Relaxed structures from a DFT study of S substituting for Al at the coincidence interface of IrAl(110) with Ta-terminated WC-type TaN(0001)

They can include metastable forms and reference structures, such as a clean host or a free molecule. Learned potentials proposed many of the starting structures, and made any amorphous part.

A slab (Al53Ir54N48STa64), relaxed in r2SCAN with the first 50 atoms held:
220
Lattice="8.9807 4.2335 0 -8.9807 8.4671 0 0 0 34.85" pbc="T T F"
N -1.95 5.707 13.745
N 2.542 7.819 13.743
N -0.244 8.087 13.735
N -3.048 8.346 13.741
N 0.279 0.396 13.771
N 4.77 2.49 13.796
N 1.943 2.751 13.801
N -0.867 3.027 13.798
N 6.431 4.882 13.774
N 3.621 5.139 13.768
N 0.834 5.423 13.755
N -4.744 5.977 13.754
N 5.324 7.54 13.77
N -5.87 8.606 13.757
N 1.433 10.465 13.773
N -1.383 10.711 13.787
Ta 7.754 3.913 15.245
Ta 4.907 4.146 15.25
Ta 2.093 4.402 15.232
Ta -0.686 4.708 15.226
Ta -3.432 4.993 15.222
Ta 3.816 6.78 15.239
Ta 1.089 7.094 15.209
Ta -1.684 7.385 15.189
Ta -4.498 7.653 15.209
Ta -7.346 7.911 15.234
Ta 2.78 9.493 15.228
Ta -0.026 9.739 15.248
Ta 3.264 1.744 15.273
Ta 0.398 1.987 15.285
Ta 6.559 6.486 15.271
Ta -2.857 9.975 15.262
Ir -1.328 6.019 17.545
Ir 1.797 1.844 17.639
Al -2.725 3.888 17.629
Al 6.279 3.965 17.634
Ir 1.757 6.003 17.62
Ir -4.348 6.069 17.555
Al 3.213 8.14 17.605
Al -5.789 8.193 17.612
Al -2.82 8.19 17.594
Al 0.174 8.168 17.595
Ir -4.238 10.334 17.624
Ir -1.291 10.347 17.609
Ir 1.663 10.329 17.58
Al 0.239 12.428 17.623
Ir -1.173 1.817 17.67
Al 0.322 3.906 17.663
Al 3.326 3.947 17.651
Ir 4.801 6.023 17.682
S -5.922 8.668 4.709
Ta 3.282 1.86 6.492
Ta 0.46 2.078 6.514
Ta -2.328 2.331 6.507
Ta 7.752 3.914 6.516
Ta 4.959 4.199 6.515
Ta 2.161 4.468 6.516
Ta -0.638 4.707 6.507
Ta -3.443 4.979 6.51
Ta 3.849 6.848 6.507
Ta 1.038 7.1 6.499
Ta -1.767 7.351 6.505
Ta -4.546 7.603 6.481
Ta -7.435 7.873 6.487
Ta 2.719 9.466 6.51
Ta -0.099 9.736 6.509
Ta -2.886 10.012 6.514
N -5.893 8.602 7.937
N 0.274 0.396 7.986
N 4.776 2.522 7.988
N 1.964 2.786 7.989
N -0.832 3.036 7.982
N 6.455 4.898 7.99
N 3.653 5.166 7.988
N 0.848 5.427 7.984
N -1.954 5.685 7.98
N -4.763 5.948 7.977
N 5.341 7.539 7.983
N 2.533 7.814 7.977
N -0.274 8.068 7.978
N -3.079 8.335 7.977
N 1.401 10.445 7.979
N -1.409 10.712 7.983
Ta 3.279 1.801 9.408
Ta 0.474 2.062 9.417
Ta -2.332 2.327 9.417
Ta 7.769 3.916 9.42
Ta 4.962 4.182 9.421
Ta 2.159 4.446 9.417
Ta -0.646 4.708 9.412
Ta -3.451 4.976 9.409
Ta 3.844 6.83 9.412
Ta 1.039 7.094 9.405
Ta -1.769 7.356 9.405
Ta -4.578 7.624 9.394
Ta -7.384 7.888 9.402
Ta 2.722 9.478 9.406
Ta -0.087 9.74 9.411
Ta -2.896 10.002 9.413
N 0.284 0.393 10.875
N 4.772 2.51 10.875
N 1.965 2.771 10.877
N -0.841 3.035 10.877
N 6.455 4.889 10.879
N 3.649 5.154 10.877
N 0.844 5.42 10.868
N -1.958 5.686 10.863
N -4.762 5.957 10.86
N 5.336 7.537 10.871
N 2.534 7.807 10.863
N -0.27 8.073 10.858
N -3.08 8.336 10.858
N -5.888 8.598 10.86
N 1.412 10.456 10.864
N -1.398 10.715 10.872
Ta 3.278 1.798 12.333
Ta 0.465 2.061 12.34
Ta -2.342 2.325 12.335
Ta 7.767 3.916 12.337
Ta 4.954 4.175 12.338
Ta 2.148 4.438 12.329
Ta -0.653 4.707 12.322
Ta -3.453 4.978 12.317
Ta 3.839 6.827 12.323
Ta 1.041 7.096 12.31
Ta -1.76 7.364 12.304
Ta -4.567 7.629 12.31
Ta -7.38 7.891 12.325
Ta 2.728 9.482 12.316
Ta -0.077 9.747 12.322
Ta -2.889 10.006 12.329
Al -5.768 6.038 19.699
Al -2.776 6.035 19.679
Al 0.229 6.04 19.684
Al 3.242 6.046 19.73
Ir -1.276 8.159 19.734
Ir 1.719 8.16 19.735
Al 0.228 10.278 19.725
Al 0.267 1.815 19.782
Al 3.254 1.817 19.773
Ir -1.244 3.922 19.771
Ir 1.761 3.918 19.798
Ir 4.755 3.925 19.818
Ir 7.739 3.937 19.813
Al 6.253 6.048 19.77
Ir -7.241 8.174 19.785
Ir -4.26 8.169 19.756
Ir 4.725 8.161 19.752
Al -2.748 10.284 19.751
Ir -4.253 6.042 21.838
Ir -1.26 6.045 21.836
Ir 1.734 6.05 21.848
Ir 1.735 10.272 21.849
Ir -1.245 1.816 21.893
Ir 1.747 1.809 21.895
Al -2.753 3.932 21.866
Al 0.247 3.931 21.881
Al 3.244 3.928 21.895
Al 6.238 3.926 21.901
Ir 4.734 6.052 21.872
Al -5.743 8.157 21.879
Al -2.756 8.155 21.865
Al 0.234 8.156 21.854
Al 3.229 8.161 21.854
Ir -4.242 10.27 21.887
Ir -1.257 10.269 21.871
Al 0.247 12.393 21.894
Al 0.263 1.809 24.04
Al 3.24 1.807 24.03
Ir -1.254 3.929 23.963
Ir 1.74 3.934 23.969
Ir 4.732 3.93 23.976
Ir 7.729 3.923 23.98
Al -5.744 6.042 23.984
Al -2.75 6.043 23.981
Al 0.237 6.045 23.983
Al 3.231 6.045 23.99
Al 6.228 6.045 24.001
Ir -4.247 8.15 23.962
Ir -7.237 8.151 23.97
Ir -1.257 8.158 23.956
Ir 1.738 8.16 23.953
Ir 4.729 8.164 23.957
Al -2.766 10.273 24.035
Al 0.243 10.273 23.992
Ir -4.25 6.043 26.028
Ir -1.256 6.043 26.041
Ir 1.739 6.043 26.029
Ir 4.725 6.045 26.035
Ir 1.745 10.273 26.032
Ir -1.271 1.809 26.055
Ir 1.739 1.811 26.081
Al -2.759 3.93 26.121
Al 0.231 3.926 26.144
Al 3.234 3.893 26.145
Al 6.232 3.921 26.147
Al -5.743 8.19 26.141
Al -2.741 8.158 26.142
Al 0.248 8.155 26.119
Al 3.235 8.16 26.128
Ir -4.245 10.271 26.08
Ir -1.237 10.274 26.052
Al 0.242 12.395 26.146
Ir -1.297 3.921 28.122
Ir 7.727 3.924 28.136
Ir 1.732 3.986 28.097
Ir 4.727 3.986 28.099
Ir -7.233 8.096 28.098
Ir -4.245 8.097 28.096
Ir -1.214 8.163 28.121
Ir 1.729 8.156 28.11
Ir 4.742 8.16 28.111
Al 0.252 1.812 28.28
Al -5.745 6.002 28.325
Al 0.243 6.019 28.331
Al 6.205 6.023 28.344
Al -2.755 6.066 28.33
Al 3.234 6.079 28.326
Al -2.76 10.271 28.279
Al 0.267 10.294 28.343

A slab (Al53Ir54N48STa64), relaxed in r2SCAN with the first 50 atoms held:
220
Lattice="8.9807 4.2335 0 -8.9807 8.4671 0 0 0 34.85" pbc="T T F"
N -1.95 5.707 13.745
N 2.542 7.819 13.743
N -0.244 8.087 13.735
N -3.048 8.346 13.741
N 0.279 0.396 13.771
N 4.77 2.49 13.796
N 1.943 2.751 13.801
N -0.867 3.027 13.798
N 6.431 4.882 13.774
N 3.621 5.139 13.768
N 0.834 5.423 13.755
N -4.744 5.977 13.754
N 5.324 7.54 13.77
N -5.87 8.606 13.757
N 1.433 10.465 13.773
N -1.383 10.711 13.787
Ta 7.754 3.913 15.245
Ta 4.907 4.146 15.25
Ta 2.093 4.402 15.232
Ta -0.686 4.708 15.226
Ta -3.432 4.993 15.222
Ta 3.816 6.78 15.239
Ta 1.089 7.094 15.209
Ta -1.684 7.385 15.189
Ta -4.498 7.653 15.209
Ta -7.346 7.911 15.234
Ta 2.78 9.493 15.228
Ta -0.026 9.739 15.248
Ta 3.264 1.744 15.273
Ta 0.398 1.987 15.285
Ta 6.559 6.486 15.271
Ta -2.857 9.975 15.262
Ir -1.328 6.019 17.545
Ir 1.797 1.844 17.639
Al -2.725 3.888 17.629
Al 6.279 3.965 17.634
Ir 1.757 6.003 17.62
Ir -4.348 6.069 17.555
Al 3.213 8.14 17.605
Al -5.789 8.193 17.612
Al -2.82 8.19 17.594
Al 0.174 8.168 17.595
Ir -4.238 10.334 17.624
Ir -1.291 10.347 17.609
Ir 1.663 10.329 17.58
Al 0.239 12.428 17.623
Ir -1.173 1.817 17.67
Al 0.322 3.906 17.663
Al 3.326 3.947 17.651
Ir 4.801 6.023 17.682
Ta 3.279 1.807 6.509
Ta 0.472 2.071 6.51
Ta -2.334 2.334 6.508
Ta 7.769 3.925 6.51
Ta 4.963 4.188 6.51
Ta 2.157 4.451 6.507
Ta -0.649 4.715 6.504
Ta -3.455 4.981 6.502
Ta 3.841 6.833 6.505
Ta 1.035 7.098 6.501
Ta -1.772 7.364 6.5
Ta -4.579 7.629 6.502
Ta -7.386 7.894 6.507
Ta 2.719 9.481 6.502
Ta -0.088 9.746 6.503
Ta -2.895 10.011 6.506
N 0.283 0.398 7.984
N 4.774 2.515 7.984
N 1.967 2.778 7.985
N -0.839 3.041 7.984
N 6.457 4.895 7.986
N 3.651 5.159 7.983
N 0.846 5.423 7.979
N -1.96 5.689 7.976
N -4.766 5.955 7.976
N 5.336 7.54 7.98
N 2.531 7.806 7.977
N -0.275 8.072 7.975
N -3.082 8.338 7.976
N -5.89 8.602 7.981
N 1.408 10.454 7.978
N -1.399 10.719 7.981
Ta 3.28 1.801 9.416
Ta 0.473 2.064 9.418
Ta -2.334 2.328 9.415
Ta 7.771 3.918 9.416
Ta 4.963 4.18 9.416
Ta 2.157 4.444 9.413
Ta -0.648 4.709 9.409
Ta -3.453 4.975 9.406
Ta 3.842 6.826 9.409
Ta 1.038 7.092 9.403
Ta -1.768 7.358 9.401
Ta -4.575 7.623 9.405
Ta -7.383 7.888 9.412
Ta 2.722 9.475 9.405
Ta -0.084 9.741 9.408
Ta -2.892 10.005 9.412
N 0.283 0.394 10.876
N 4.774 2.51 10.876
N 1.964 2.772 10.877
N -0.843 3.036 10.876
N 6.455 4.889 10.878
N 3.649 5.152 10.874
N 0.844 5.419 10.866
N -1.959 5.686 10.861
N -4.762 5.955 10.861
N 5.335 7.536 10.87
N 2.534 7.805 10.862
N -0.269 8.073 10.857
N -3.077 8.337 10.859
N -5.888 8.599 10.868
N 1.413 10.454 10.865
N -1.396 10.717 10.871
Ta 3.278 1.799 12.335
Ta 0.464 2.061 12.34
Ta -2.342 2.325 12.334
Ta 7.767 3.916 12.336
Ta 4.955 4.175 12.337
Ta 2.148 4.439 12.328
Ta -0.653 4.707 12.321
Ta -3.453 4.978 12.316
Ta 3.838 6.826 12.322
Ta 1.041 7.096 12.309
Ta -1.759 7.364 12.303
Ta -4.567 7.629 12.313
Ta -7.38 7.891 12.328
Ta 2.728 9.482 12.316
Ta -0.077 9.747 12.321
Ta -2.888 10.007 12.328
Al -5.767 6.037 19.7
Al -2.776 6.035 19.68
Al 0.229 6.041 19.685
Al 3.242 6.046 19.731
Ir -1.275 8.158 19.734
Ir 1.72 8.159 19.736
Al -2.746 10.283 19.75
Al 0.231 10.278 19.724
Al 0.267 1.815 19.781
Al 3.254 1.817 19.772
Ir -1.245 3.923 19.772
Ir 1.762 3.919 19.798
Ir 4.756 3.926 19.817
Ir 7.739 3.936 19.811
Al 6.252 6.048 19.77
Ir -7.24 8.173 19.785
Ir -4.259 8.168 19.755
Ir 4.726 8.161 19.755
Ir -4.251 6.041 21.845
Ir -1.259 6.046 21.839
Ir -1.247 1.816 21.893
Ir 1.747 1.809 21.892
Al -2.753 3.932 21.87
Al 0.245 3.933 21.88
Al 3.244 3.929 21.894
Al 6.238 3.926 21.9
Ir 1.736 6.051 21.851
Ir 4.735 6.053 21.877
Al -5.74 8.157 21.877
Al -2.753 8.155 21.865
Al 0.238 8.156 21.855
Al 3.232 8.161 21.858
Ir -4.24 10.27 21.884
Ir -1.252 10.268 21.869
Ir 1.739 10.27 21.851
Al 0.247 12.392 21.891
Al 0.254 1.811 24.029
Al 3.238 1.808 24.017
Ir -1.257 3.93 23.968
Ir 1.736 3.936 23.965
Ir 4.734 3.931 23.974
Ir 7.73 3.922 23.979
Al -5.737 6.044 23.991
Al -2.751 6.045 23.989
Al 0.239 6.044 23.986
Al 3.235 6.043 23.996
Al 6.224 6.044 24.006
Ir -7.237 8.149 23.963
Ir -4.243 8.15 23.962
Ir -1.251 8.158 23.96
Ir 1.745 8.16 23.96
Ir 4.731 8.164 23.977
Al -2.753 10.273 24.016
Al 0.25 10.273 23.991
Ir -1.254 6.045 26.046
Ir 1.743 6.04 26.038
Ir -4.235 10.273 26.026
Ir 1.753 10.276 26.042
Ir -1.277 1.807 26.055
Ir 1.723 1.811 26.056
Al -2.767 3.93 26.131
Al 0.229 3.927 26.15
Al 3.219 3.894 26.132
Ir 4.725 6.012 26.071
Ir -4.244 6.076 26.065
Al -5.755 8.19 26.133
Al -2.74 8.168 26.147
Al 0.262 8.155 26.118
Al 3.249 8.16 26.14
Ir -1.228 10.274 26.052
Al 0.253 12.395 26.134
Al 6.232 3.912 26.153
Ir 4.68 3.839 28.115
Ir -1.304 3.925 28.127
Ir 7.753 3.937 28.125
Ir 1.734 3.967 28.108
Ir -7.236 8.126 28.108
Ir -1.195 8.149 28.113
Ir -4.284 8.239 28.112
Ir 1.746 8.152 28.116
Ir 4.743 8.16 28.127
Al 0.245 1.832 28.284
Al -5.724 6.033 28.316
Al 0.256 6.005 28.335
Al 6.185 6.005 28.319
Al -2.775 6.083 28.318
Al 3.253 6.053 28.319
Al -2.566 10.268 28.354
Al 0.301 10.293 28.351
S -4.702 10.274 29.314

A slab (Al53Ir54N48STa64), relaxed in r2SCAN with the first 50 atoms held:
220
Lattice="8.9807 4.2335 0 -8.9807 8.4671 0 0 0 34.85" pbc="T T F"
N -1.95 5.707 13.745
N 2.542 7.819 13.743
N -0.244 8.087 13.735
N -3.048 8.346 13.741
N 0.279 0.396 13.771
N 4.77 2.49 13.796
N 1.943 2.751 13.801
N -0.867 3.027 13.798
N 6.431 4.882 13.774
N 3.621 5.139 13.768
N 0.834 5.423 13.755
N -4.744 5.977 13.754
N 5.324 7.54 13.77
N -5.87 8.606 13.757
N 1.433 10.465 13.773
N -1.383 10.711 13.787
Ta 7.754 3.913 15.245
Ta 4.907 4.146 15.25
Ta 2.093 4.402 15.232
Ta -0.686 4.708 15.226
Ta -3.432 4.993 15.222
Ta 3.816 6.78 15.239
Ta 1.089 7.094 15.209
Ta -1.684 7.385 15.189
Ta -4.498 7.653 15.209
Ta -7.346 7.911 15.234
Ta 2.78 9.493 15.228
Ta -0.026 9.739 15.248
Ta 3.264 1.744 15.273
Ta 0.398 1.987 15.285
Ta 6.559 6.486 15.271
Ta -2.857 9.975 15.262
Ir -1.328 6.019 17.545
Ir 1.797 1.844 17.639
Al -2.725 3.888 17.629
Al 6.279 3.965 17.634
Ir 1.757 6.003 17.62
Ir -4.348 6.069 17.555
Al 3.213 8.14 17.605
Al -5.789 8.193 17.612
Al -2.82 8.19 17.594
Al 0.174 8.168 17.595
Ir -4.238 10.334 17.624
Ir -1.291 10.347 17.609
Ir 1.663 10.329 17.58
Al 0.239 12.428 17.623
Ir -1.173 1.817 17.67
Al 0.322 3.906 17.663
Al 3.326 3.947 17.651
Ir 4.801 6.023 17.682
Ta 3.279 1.807 6.509
Ta 0.472 2.071 6.51
Ta -2.334 2.334 6.508
Ta 7.769 3.925 6.51
Ta 4.963 4.188 6.51
Ta 2.157 4.451 6.507
Ta -0.649 4.716 6.504
Ta -3.456 4.981 6.502
Ta 3.841 6.833 6.505
Ta 1.035 7.098 6.501
Ta -1.772 7.364 6.5
Ta -4.579 7.629 6.503
Ta -7.386 7.894 6.507
Ta 2.719 9.481 6.502
Ta -0.088 9.746 6.503
Ta -2.895 10.011 6.506
N 0.283 0.398 7.984
N 4.774 2.515 7.984
N 1.967 2.778 7.985
N -0.839 3.041 7.984
N 6.457 4.895 7.986
N 3.651 5.159 7.983
N 0.846 5.423 7.979
N -1.96 5.689 7.976
N -4.766 5.955 7.976
N 5.336 7.54 7.98
N 2.531 7.806 7.977
N -0.275 8.072 7.975
N -3.082 8.338 7.976
N -5.89 8.602 7.981
N 1.408 10.454 7.978
N -1.399 10.719 7.981
Ta 3.28 1.801 9.416
Ta 0.473 2.064 9.418
Ta -2.334 2.328 9.415
Ta 7.771 3.918 9.416
Ta 4.963 4.18 9.416
Ta 2.157 4.444 9.413
Ta -0.648 4.709 9.409
Ta -3.453 4.975 9.406
Ta 3.842 6.826 9.409
Ta 1.038 7.092 9.403
Ta -1.768 7.358 9.401
Ta -4.575 7.624 9.405
Ta -7.383 7.888 9.412
Ta 2.722 9.475 9.405
Ta -0.084 9.741 9.408
Ta -2.892 10.005 9.412
N 0.283 0.394 10.876
N 4.774 2.51 10.876
N 1.964 2.772 10.877
N -0.843 3.036 10.876
N 6.455 4.889 10.878
N 3.649 5.152 10.874
N 0.844 5.419 10.866
N -1.959 5.687 10.861
N -4.762 5.955 10.861
N 5.335 7.536 10.87
N 2.534 7.805 10.862
N -0.269 8.073 10.857
N -3.077 8.337 10.859
N -5.888 8.599 10.868
N 1.413 10.454 10.865
N -1.396 10.717 10.871
Ta 3.278 1.799 12.335
Ta 0.464 2.061 12.34
Ta -2.342 2.325 12.334
Ta 7.767 3.916 12.336
Ta 4.955 4.175 12.337
Ta 2.148 4.439 12.328
Ta -0.653 4.707 12.321
Ta -3.453 4.978 12.316
Ta 3.838 6.826 12.322
Ta 1.041 7.096 12.309
Ta -1.759 7.364 12.303
Ta -4.567 7.629 12.313
Ta -7.38 7.891 12.328
Ta 2.728 9.482 12.316
Ta -0.077 9.747 12.321
Ta -2.888 10.007 12.328
Al -5.767 6.036 19.7
Al -2.776 6.034 19.679
Al 0.229 6.039 19.685
Al 3.242 6.045 19.73
Ir -1.275 8.156 19.735
Ir 1.72 8.158 19.738
Al -2.746 10.281 19.75
Al 0.23 10.276 19.724
Al 0.268 1.814 19.779
Al 3.256 1.816 19.771
Ir -1.245 3.922 19.771
Ir 1.762 3.918 19.798
Ir 4.756 3.924 19.818
Ir 7.74 3.935 19.811
Al 6.251 6.047 19.769
Ir -7.24 8.172 19.784
Ir -4.259 8.167 19.756
Ir 4.725 8.16 19.755
Ir -4.252 6.04 21.844
Ir -1.26 6.042 21.839
Ir -1.247 1.814 21.89
Ir 1.747 1.806 21.892
Al -2.754 3.929 21.868
Al 0.247 3.93 21.878
Al 3.245 3.926 21.892
Al 6.241 3.923 21.898
Ir 1.736 6.048 21.853
Ir 4.734 6.051 21.876
Al -5.742 8.154 21.879
Al -2.752 8.152 21.864
Al 0.236 8.153 21.858
Al 3.23 8.159 21.86
Ir -4.238 10.266 21.885
Ir -1.251 10.264 21.87
Ir 1.738 10.269 21.853
Al 0.248 12.389 21.89
Al 0.254 1.805 24.024
Al 3.241 1.805 24.011
Ir -1.256 3.926 23.966
Ir 1.738 3.929 23.965
Ir 4.737 3.925 23.97
Ir 7.734 3.92 23.98
Al -5.741 6.038 23.989
Al -2.751 6.04 23.987
Al 0.236 6.041 23.985
Al 3.233 6.041 23.998
Al 6.229 6.04 23.997
Ir -7.239 8.148 23.97
Ir -4.242 8.149 23.965
Ir -1.255 8.153 23.963
Ir 1.741 8.152 23.967
Ir 4.73 8.156 23.972
Al -2.752 10.268 24.02
Al 0.249 10.268 23.994
Ir 1.73 1.811 26.05
Ir -4.247 6.04 26.041
Ir -1.257 6.039 26.048
Ir -4.236 10.275 26.049
Ir 1.748 10.269 26.043
Ir -1.268 1.801 26.053
Al -2.753 3.924 26.127
Al 0.234 3.913 26.143
Al 3.235 3.905 26.116
Al 6.237 3.905 26.14
Ir 1.728 6.006 26.053
Ir 4.743 6.005 26.058
Al 0.249 8.15 26.124
Al 3.241 8.148 26.139
Al -5.743 8.189 26.114
Ir -1.232 10.269 26.054
Al -2.746 8.154 26.162
Al 0.246 12.387 26.162
Ir -1.264 3.927 28.123
Ir 7.7 3.926 28.14
Ir -7.183 8.108 28.103
Ir -4.31 8.107 28.102
Ir 1.723 8.149 28.116
Ir -1.213 8.158 28.132
Ir 4.766 8.153 28.117
Ir 1.804 3.872 28.166
Ir 4.665 3.864 28.167
Al 0.226 1.781 28.273
Al 0.255 6.01 28.337
Al 6.203 6.016 28.343
Al -2.768 6.079 28.341
Al 3.239 6.101 28.256
Al -2.734 10.231 28.276
Al 0.282 10.303 28.346
Al -5.74 5.965 28.356
S 3.232 2.544 29.372

A slab (Al53Ir54N48STa64), relaxed in r2SCAN with the first 50 atoms held:
220
Lattice="8.9807 4.2335 0 -8.9807 8.4671 0 0 0 34.85" pbc="T T F"
N -1.95 5.707 13.745
N 2.542 7.819 13.743
N -0.244 8.087 13.735
N -3.048 8.346 13.741
N 0.279 0.396 13.771
N 4.77 2.49 13.796
N 1.943 2.751 13.801
N -0.867 3.027 13.798
N 6.431 4.882 13.774
N 3.621 5.139 13.768
N 0.834 5.423 13.755
N -4.744 5.977 13.754
N 5.324 7.54 13.77
N -5.87 8.606 13.757
N 1.433 10.465 13.773
N -1.383 10.711 13.787
Ta 7.754 3.913 15.245
Ta 4.907 4.146 15.25
Ta 2.093 4.402 15.232
Ta -0.686 4.708 15.226
Ta -3.432 4.993 15.222
Ta 3.816 6.78 15.239
Ta 1.089 7.094 15.209
Ta -1.684 7.385 15.189
Ta -4.498 7.653 15.209
Ta -7.346 7.911 15.234
Ta 2.78 9.493 15.228
Ta -0.026 9.739 15.248
Ta 3.264 1.744 15.273
Ta 0.398 1.987 15.285
Ta 6.559 6.486 15.271
Ta -2.857 9.975 15.262
Ir -1.328 6.019 17.545
Ir 1.797 1.844 17.639
Al -2.725 3.888 17.629
Al 6.279 3.965 17.634
Ir 1.757 6.003 17.62
Ir -4.348 6.069 17.555
Al 3.213 8.14 17.605
Al -5.789 8.193 17.612
Al -2.82 8.19 17.594
Al 0.174 8.168 17.595
Ir -4.238 10.334 17.624
Ir -1.291 10.347 17.609
Ir 1.663 10.329 17.58
Al 0.239 12.428 17.623
Ir -1.173 1.817 17.67
Al 0.322 3.906 17.663
Al 3.326 3.947 17.651
Ir 4.801 6.023 17.682
Ta 3.279 1.807 6.509
Ta 0.472 2.071 6.51
Ta -2.334 2.334 6.508
Ta 7.769 3.925 6.51
Ta 4.963 4.188 6.51
Ta 2.157 4.451 6.507
Ta -0.649 4.716 6.504
Ta -3.456 4.981 6.502
Ta 3.841 6.833 6.505
Ta 1.035 7.098 6.501
Ta -1.772 7.364 6.5
Ta -4.579 7.629 6.502
Ta -7.386 7.894 6.507
Ta 2.719 9.481 6.502
Ta -0.088 9.746 6.503
Ta -2.895 10.011 6.506
N 0.283 0.398 7.984
N 4.774 2.515 7.984
N 1.967 2.778 7.985
N -0.839 3.041 7.984
N 6.457 4.895 7.986
N 3.651 5.159 7.983
N 0.846 5.423 7.979
N -1.96 5.689 7.976
N -4.766 5.955 7.976
N 5.336 7.54 7.98
N 2.531 7.806 7.977
N -0.275 8.072 7.975
N -3.082 8.338 7.976
N -5.89 8.602 7.981
N 1.408 10.454 7.978
N -1.399 10.719 7.981
Ta 3.28 1.801 9.416
Ta 0.472 2.064 9.418
Ta -2.334 2.328 9.415
Ta 7.771 3.918 9.416
Ta 4.963 4.18 9.416
Ta 2.157 4.444 9.413
Ta -0.648 4.709 9.409
Ta -3.453 4.975 9.406
Ta 3.842 6.826 9.409
Ta 1.038 7.092 9.403
Ta -1.768 7.358 9.401
Ta -4.575 7.624 9.405
Ta -7.383 7.888 9.412
Ta 2.722 9.475 9.405
Ta -0.084 9.741 9.408
Ta -2.892 10.005 9.412
N 0.283 0.394 10.876
N 4.774 2.51 10.875
N 1.964 2.772 10.877
N -0.843 3.036 10.876
N 6.455 4.889 10.878
N 3.649 5.152 10.874
N 0.844 5.419 10.866
N -1.959 5.687 10.861
N -4.762 5.955 10.861
N 5.335 7.536 10.87
N 2.534 7.805 10.862
N -0.269 8.073 10.857
N -3.077 8.337 10.859
N -5.888 8.599 10.868
N 1.413 10.454 10.865
N -1.396 10.717 10.871
Ta 3.278 1.799 12.335
Ta 0.464 2.061 12.34
Ta -2.342 2.325 12.334
Ta 7.767 3.916 12.336
Ta 4.955 4.175 12.337
Ta 2.148 4.439 12.328
Ta -0.653 4.707 12.321
Ta -3.453 4.978 12.316
Ta 3.838 6.826 12.322
Ta 1.041 7.096 12.309
Ta -1.759 7.364 12.303
Ta -4.567 7.629 12.313
Ta -7.38 7.891 12.328
Ta 2.728 9.482 12.316
Ta -0.077 9.747 12.321
Ta -2.888 10.007 12.328
Al -5.768 6.037 19.7
Al -2.776 6.034 19.68
Al 0.229 6.04 19.685
Al 3.241 6.046 19.73
Ir -1.275 8.158 19.735
Ir 1.719 8.159 19.738
Al 0.23 10.278 19.725
Al 0.267 1.815 19.781
Al 3.256 1.817 19.771
Ir -1.245 3.923 19.771
Ir 1.762 3.918 19.797
Ir 4.755 3.925 19.817
Ir 7.74 3.937 19.811
Al 6.251 6.048 19.769
Ir -7.24 8.173 19.784
Ir -4.259 8.168 19.756
Ir 4.725 8.161 19.753
Al -2.746 10.283 19.75
Ir -4.251 6.04 21.841
Ir -1.258 6.044 21.839
Ir -1.247 1.817 21.89
Ir 1.748 1.808 21.89
Al -2.754 3.932 21.868
Al 0.247 3.931 21.88
Al 3.244 3.928 21.893
Al 6.24 3.926 21.898
Ir 1.735 6.05 21.853
Ir 4.733 6.054 21.873
Al -5.741 8.156 21.878
Al -2.752 8.153 21.864
Al 0.237 8.155 21.857
Al 3.229 8.161 21.858
Ir -4.239 10.269 21.884
Ir -1.252 10.268 21.871
Ir 1.737 10.27 21.854
Al 0.249 12.392 21.892
Al 0.252 1.808 24.021
Al 3.245 1.806 24.017
Ir -1.255 3.929 23.967
Ir 1.739 3.933 23.967
Ir 4.736 3.931 23.968
Ir 7.731 3.923 23.979
Al -5.743 6.044 23.989
Al -2.748 6.043 23.984
Al 0.241 6.043 23.99
Al 3.229 6.042 23.996
Al 6.225 6.045 23.999
Ir -7.236 8.149 23.968
Ir -4.24 8.148 23.958
Ir -1.25 8.156 23.961
Ir 1.739 8.159 23.972
Ir 4.726 8.164 23.963
Al -2.754 10.27 24.023
Al 0.251 10.274 23.997
Ir 1.732 1.809 26.026
Ir -4.25 6.046 26.036
Ir -1.253 6.041 26.045
Ir 4.722 6.041 26.044
Ir -1.276 1.808 26.053
Al -2.768 3.93 26.12
Al 0.234 3.916 26.15
Al 3.251 3.892 26.134
Al 6.225 3.92 26.134
Ir 1.738 6.009 26.066
Al -5.724 8.188 26.127
Al -2.735 8.157 26.146
Al 0.261 8.155 26.128
Al 3.224 8.159 26.139
Ir -4.226 10.27 26.054
Ir -1.227 10.275 26.052
Ir 1.75 10.304 26.066
Al 0.246 12.402 26.151
Ir 1.781 3.843 28.112
Ir -1.311 3.934 28.115
Ir 7.705 3.912 28.124
Ir 4.733 3.956 28.108
Ir -4.241 8.117 28.105
Ir -7.183 8.242 28.112
Ir -1.202 8.158 28.125
Ir 1.731 8.157 28.125
Ir 4.729 8.165 28.116
Al -5.76 6.03 28.317
Al 0.268 6 28.318
Al 3.219 6.05 28.315
Al -2.763 6.079 28.333
Al -2.75 10.251 28.282
Al 0.291 10.312 28.316
Al 0.063 1.813 28.351
Al 6.175 6.023 28.351
S 2.199 1.807 29.314
